Relaxed crystal structures

Nb2O4IBr (Pm), relaxed in r2SCAN+rVV10:
{"group": "Pm", "cell": {"a": 3.899, "b": 3.726, "c": 10.263, "beta": 101.05}, "sites": [["Nb", "1a", 0.1165, 0, 0.141], ["Nb", "1b", 0.9812, 0.5, 0.8618], ["O", "1a", 0.5832, 0, 0.1571], ["O", "1b", 0.4346, 0.5, 0.8499], ["O", "1a", 0.973, 0, 0.9361], ["O", "1b", 0.0383, 0.5, 0.0668], ["Br", "1b", 0.1722, 0.5, 0.3457], ["I", "1a", 0.818, 0, 0.6367]]}

Nb2O3I2Br2 (C2), relaxed in r2SCAN+rVV10:
{"group": "C2", "cell": {"a": 16.798, "b": 3.897, "c": 7.272, "beta": 96.97}, "sites": [["Nb", "4c", 0.947, 0.05, 0.2565], ["O", "4c", 0.9486, 0.5086, 0.2319], ["O", "2b", 0, 0.0071, 0.5], ["I", "4c", 0.1059, 0.9925, 0.1435], ["Br", "4c", 0.8074, 0.9971, 0.3219]]}

NbOSBr (C2/m), relaxed in r2SCAN+rVV10:
{"group": "C2/m", "cell": {"a": 13.077, "b": 3.78, "c": 7.19, "beta": 106.93}, "sites": [["Nb", "4i", 0.0033, 0, 0.2305], ["O", "4i", 0.4969, 0, 0.7275], ["S", "4i", 0.1354, 0, 0.0678], ["Br", "4i", 0.1524, 0, 0.5838]]}

NbOBrCl (C2), relaxed in r2SCAN+rVV10:
{"group": "C2", "cell": {"a": 13.278, "b": 3.873, "c": 6.894, "beta": 105.05}, "sites": [["Nb", "4c", 0.0001, 0.034, 0.2128], ["O", "4c", 0.0002, 0.5022, 0.221], ["Cl", "4c", 0.152, -0.0031, 0.0757], ["Br", "4c", 0.1396, 0.9907, 0.57]]}

NbOBrF (C2), relaxed in r2SCAN+rVV10:
{"group": "C2", "cell": {"a": 12.972, "b": 3.872, "c": 6.415, "beta": 111.3}, "sites": [["Nb", "4c", 0.0004, 0.034, 0.2116], ["O", "4c", 0.002, 0.5017, 0.223], ["F", "4c", 0.1302, -0.0122, 0.0936], ["Br", "4c", 0.1565, 0.991, 0.6171]]}

NbOBrCl (C2), relaxed in r2SCAN+rVV10:
{"group": "C2", "cell": {"a": 13.801, "b": 3.873, "c": 6.811, "beta": 106.85}, "sites": [["Nb", "4c", -0.0004, 0.034, 0.2202], ["O", "4c", -0.0013, 0.5023, 0.2276], ["Br", "4c", 0.1584, 0.9972, 0.0951], ["Cl", "4c", 0.1259, 0.9913, 0.5726]]}

NbOBrCl (C2), relaxed in vdW-DF-cx:
{"group": "C2", "cell": {"a": 13.446, "b": 3.874, "c": 6.87, "beta": 104.78}, "sites": [["Nb", "4c", 0, 0.031, 0.2135], ["O", "4c", 0.0002, 0.5033, 0.222], ["Cl", "4c", 0.1497, -0.0026, 0.0746], ["Br", "4c", 0.138, 0.9912, 0.569]]}
